Relaxed surfaces of NpSe2 (P4/nmm)

Miller indices refer to the conventional cell with roughly a = 4.2 Å, c = 8.4 Å. A slab's termination, or an adsorbate's site, needn't be the most stable one. Unless it was free, the lattice is the bulk crystal's, which may come from another functional.

A (001) slab (4 Np and 8 Se atoms, net moment 15.4 μB), relaxed in RPBE with the first 4 atoms held:
12
Lattice="4.1557 0 0 0 8.3986 0 0 0 21.3745" pbc="T T F"
Se 3.117 1.05 10.701
Se 1.039 3.149 10.673
Se 3.117 5.249 10.701
Se 1.039 7.349 10.673
Se 1.039 1.05 7.582
Se 1.039 5.249 7.582
Np 3.117 3.149 8.493
Np 3.117 7.349 8.493
Np 1.039 1.05 12.881
Np 1.039 5.249 12.881
Se 3.117 3.149 13.792
Se 3.117 7.349 13.792

A (001) slab with H added as an adsorbate (1 H, 8 Np and 16 Se atoms, net moment 30.2 μB), relaxed in RPBE with the first 16 atoms held:
25
Lattice="8.3114 0 0 0 8.3986 0 0 0 21.3745" pbc="T T F"
Se 1.039 1.05 6.332
Se 5.195 1.05 6.332
Se 1.039 5.249 6.332
Se 5.195 5.249 6.332
Np 3.117 3.149 7.243
Np 7.272 3.149 7.243
Np 3.117 7.349 7.243
Np 7.272 7.349 7.243
Se 1.039 3.149 9.423
Se 5.195 3.149 9.423
Se 1.039 7.349 9.423
Se 5.195 7.349 9.423
Se 3.117 1.05 9.451
Se 7.272 1.05 9.451
Se 3.117 5.249 9.451
Se 7.272 5.249 9.451
Np 5.195 1.05 11.646
Np 1.039 5.249 11.648
Np 5.195 5.249 11.637
Np 1.039 1.05 11.771
Se 3.139 3.173 12.535
Se 7.25 3.173 12.535
Se 3.139 7.325 12.535
Se 7.25 7.325 12.535
H 1.039 1.05 13.776

A (001) slab with CO added as an adsorbate (1 C, 8 Np, 1 O and 16 Se atoms, net moment 30.9 μB), relaxed in RPBE with the first 16 atoms held:
26
Lattice="8.3114 0 0 0 8.3986 0 0 0 21.3745" pbc="T T F"
Se 1.039 1.05 6.332
Se 5.195 1.05 6.332
Se 1.039 5.249 6.332
Se 5.195 5.249 6.332
Np 3.117 3.149 7.243
Np 7.272 3.149 7.243
Np 3.117 7.349 7.243
Np 7.272 7.349 7.243
Se 1.039 3.149 9.423
Se 5.195 3.149 9.423
Se 1.039 7.349 9.423
Se 5.195 7.349 9.423
Se 3.117 1.05 9.451
Se 7.272 1.05 9.451
Se 3.117 5.249 9.451
Se 7.272 5.249 9.451
Np 5.186 1.05 11.637
Np 1.051 5.249 11.641
Np 5.185 5.249 11.63
Np 0.983 1.049 11.695
Se 3.153 3.178 12.552
Se 7.271 3.157 12.563
Se 3.152 7.32 12.552
Se 7.271 7.341 12.563
C 1.281 1.053 14.291
O 1.371 1.054 15.431

A (001) slab (8 Np and 16 Se atoms, net moment 30.9 μB), relaxed in RPBE with the first 16 atoms held:
24
Lattice="8.3114 0 0 0 8.3986 0 0 0 21.3745" pbc="T T F"
Se 1.039 1.05 6.332
Se 5.195 1.05 6.332
Se 1.039 5.249 6.332
Se 5.195 5.249 6.332
Np 3.117 3.149 7.243
Np 7.272 3.149 7.243
Np 3.117 7.349 7.243
Np 7.272 7.349 7.243
Se 1.039 3.149 9.423
Se 5.195 3.149 9.423
Se 1.039 7.349 9.423
Se 5.195 7.349 9.423
Se 3.117 1.05 9.451
Se 7.272 1.05 9.451
Se 3.117 5.249 9.451
Se 7.272 5.249 9.451
Np 1.039 1.05 11.63
Np 5.195 1.05 11.631
Np 1.038 5.249 11.631
Np 5.194 5.249 11.631
Se 3.118 3.149 12.54
Se 7.274 3.149 12.536
Se 3.118 7.349 12.54
Se 7.274 7.349 12.537
